Relaxed crystal structures

TaW3B4 (Pmm2), relaxed in r2SCAN:
{"group": "Pmm2", "cell": {"a": 3.194, "b": 3.097, "c": 8.529}, "sites": [["Ta", "1a", 0, 0, 0.146], ["W", "1b", 0, 0.5, 0.8533], ["W", "1c", 0.5, 0, 0.6457], ["W", "1d", 0.5, 0.5, 0.3596], ["B", "1a", 0, 0, 0.441], ["B", "1b", 0, 0.5, 0.5637], ["B", "1c", 0.5, 0, 0.9383], ["B", "1d", 0.5, 0.5, 0.0566]]}

TaW3Ir4 (Pmm2), relaxed in r2SCAN:
{"group": "Pmm2", "cell": {"a": 9.008, "b": 2.781, "c": 4.829}, "sites": [["Ta", "1b", 0, 0.5, 0.82], ["Ir", "1a", 0, 0, 0.3195], ["W", "2f", 0.2538, 0.5, 0.1842], ["Ir", "2e", 0.2535, 0, 0.6858], ["W", "1d", 0.5, 0.5, 0.8377], ["Ir", "1c", 0.5, 0, 0.3323]]}

TaW2Si (P4/nmm), relaxed in r2SCAN:
{"group": "P4/nmm", "origin": 2, "cell": {"a": 3.219, "c": 12.012}, "sites": [["Si", "2c", 0.25, 0.25, 0.0574], ["Ta", "2c", 0.25, 0.25, 0.8279], ["W", "2c", 0.25, 0.25, 0.306], ["W", "2c", 0.25, 0.25, 0.566]]}

TaWSi (P-62m), relaxed in r2SCAN:
{"group": "P-62m", "cell": {"a": 6.921, "c": 3.312}, "sites": [["Ta", "3g", 0.5993, 0, 0.5], ["W", "3f", 0.2591, 0, 0], ["Si", "2c", "1/3", "2/3", 0], ["Si", "1b", 0, 0, 0.5]]}

TaW2Ir (P4/nmm), relaxed in r2SCAN:
{"group": "P4/nmm", "origin": 2, "cell": {"a": 3.217, "c": 12.495}, "sites": [["Ir", "2c", 0.25, 0.25, 0.0755], ["Ta", "2c", 0.25, 0.25, 0.8216], ["W", "2c", 0.25, 0.25, 0.3149], ["W", "2c", 0.25, 0.25, 0.5656]]}

TaW6Pt (P4/nmm), relaxed in r2SCAN:
{"group": "P4/nmm", "origin": 2, "cell": {"a": 3.2, "c": 25.141}, "sites": [["Pt", "2c", 0.25, 0.25, 0.0352], ["Ta", "2c", 0.25, 0.25, 0.9099], ["W", "2c", 0.25, 0.25, 0.1566], ["W", "2c", 0.25, 0.25, 0.7822], ["W", "2c", 0.25, 0.25, 0.2816], ["W", "2c", 0.25, 0.25, 0.6569], ["W", "2c", 0.25, 0.25, 0.4065], ["W", "2c", 0.25, 0.25, 0.5316]]}

Ta3W5Pt (P4/nmm), relaxed in r2SCAN:
{"group": "P4/nmm", "origin": 2, "cell": {"a": 3.219, "c": 28.618}, "sites": [["Pt", "2c", 0.25, 0.25, 0.0306], ["Ta", "2c", 0.25, 0.25, 0.9216], ["W", "2c", 0.25, 0.25, 0.137], ["W", "2c", 0.25, 0.25, 0.8099], ["Ta", "2c", 0.25, 0.25, 0.2481], ["W", "2c", 0.25, 0.25, 0.6949], ["W", "2c", 0.25, 0.25, 0.3586], ["Ta", "2c", 0.25, 0.25, 0.584], ["W", "2c", 0.25, 0.25, 0.4733]]}

TaW2Pt (P4/nmm), relaxed in revTPSS:
{"group": "P4/nmm", "origin": 2, "cell": {"a": 3.239, "c": 12.169}, "sites": [["Pt", "2c", 0.25, 0.25, 0.0637], ["W", "2c", 0.25, 0.25, 0.8256], ["Ta", "2c", 0.25, 0.25, 0.3063], ["W", "2c", 0.25, 0.25, 0.5635]]}

Ta2W2Pt (P4/nmm), relaxed in revTPSS:
{"group": "P4/nmm", "origin": 2, "cell": {"a": 3.224, "c": 15.678}, "sites": [["Pt", "2c", 0.25, 0.25, 0.0537], ["Ta", "2c", 0.25, 0.25, 0.859], ["Ta", "2c", 0.25, 0.25, 0.2509], ["W", "2c", 0.25, 0.25, 0.6483], ["W", "2c", 0.25, 0.25, 0.4503]]}

TaWPt (P4/nmm), relaxed in revTPSS:
{"group": "P4/nmm", "origin": 2, "cell": {"a": 3.254, "c": 18.353}, "sites": [["Pt", "2c", 0.25, 0.25, 0.0433], ["Ta", "2c", 0.25, 0.25, 0.8849], ["Pt", "2c", 0.25, 0.25, 0.2093], ["Ta", "2c", 0.25, 0.25, 0.7112], ["W", "2c", 0.25, 0.25, 0.375], ["W", "2c", 0.25, 0.25, 0.5435]]}

TaW2Os (P4/nmm), relaxed in revTPSS:
{"group": "P4/nmm", "origin": 2, "cell": {"a": 3.153, "c": 12.689}, "sites": [["Os", "2c", 0.25, 0.25, 0.0705], ["Ta", "2c", 0.25, 0.25, 0.8159], ["W", "2c", 0.25, 0.25, 0.3163], ["W", "2c", 0.25, 0.25, 0.5642]]}

TaW8Pt (P4/nmm), relaxed in r2SCAN:
{"group": "P4/nmm", "origin": 2, "cell": {"a": 3.194, "c": 31.486}, "sites": [["Pt", "2c", 0.25, 0.25, 0.0282], ["Ta", "2c", 0.25, 0.25, 0.9278], ["W", "2c", 0.25, 0.25, 0.1254], ["W", "2c", 0.25, 0.25, 0.8257], ["W", "2c", 0.25, 0.25, 0.2253], ["W", "2c", 0.25, 0.25, 0.7254], ["W", "2c", 0.25, 0.25, 0.3251], ["W", "2c", 0.25, 0.25, 0.6253], ["W", "2c", 0.25, 0.25, 0.4251], ["W", "2c", 0.25, 0.25, 0.5252]]}

TaW6Ir (P4/nmm), relaxed in r2SCAN:
{"group": "P4/nmm", "origin": 2, "cell": {"a": 3.188, "c": 25.26}, "sites": [["Ir", "2c", 0.25, 0.25, 0.0381], ["Ta", "2c", 0.25, 0.25, 0.9099], ["W", "2c", 0.25, 0.25, 0.1577], ["W", "2c", 0.25, 0.25, 0.7819], ["W", "2c", 0.25, 0.25, 0.282], ["W", "2c", 0.25, 0.25, 0.6564], ["W", "2c", 0.25, 0.25, 0.4065], ["W", "2c", 0.25, 0.25, 0.5314]]}

Ta2W17Ir (P4/nmm), relaxed in r2SCAN:
{"group": "P4/nmm", "origin": 2, "cell": {"a": 3.18, "c": 63.484}, "sites": [["Ir", "2c", 0.25, 0.25, 0.0153], ["Ta", "2c", 0.25, 0.25, 0.964], ["W", "2c", 0.25, 0.25, 0.063], ["W", "2c", 0.25, 0.25, 0.9129], ["W", "2c", 0.25, 0.25, 0.1125], ["W", "2c", 0.25, 0.25, 0.8629], ["W", "2c", 0.25, 0.25, 0.1621], ["W", "2c", 0.25, 0.25, 0.813], ["W", "2c", 0.25, 0.25, 0.2119], ["W", "2c", 0.25, 0.25, 0.7632], ["W", "2c", 0.25, 0.25, 0.2616], ["W", "2c", 0.25, 0.25, 0.7132], ["W", "2c", 0.25, 0.25, 0.3113], ["Ta", "2c", 0.25, 0.25, 0.6627], ["W", "2c", 0.25, 0.25, 0.3633], ["W", "2c", 0.25, 0.25, 0.6122], ["W", "2c", 0.25, 0.25, 0.413], ["W", "2c", 0.25, 0.25, 0.5623], ["W", "2c", 0.25, 0.25, 0.4627], ["W", "2c", 0.25, 0.25, 0.5125]]}
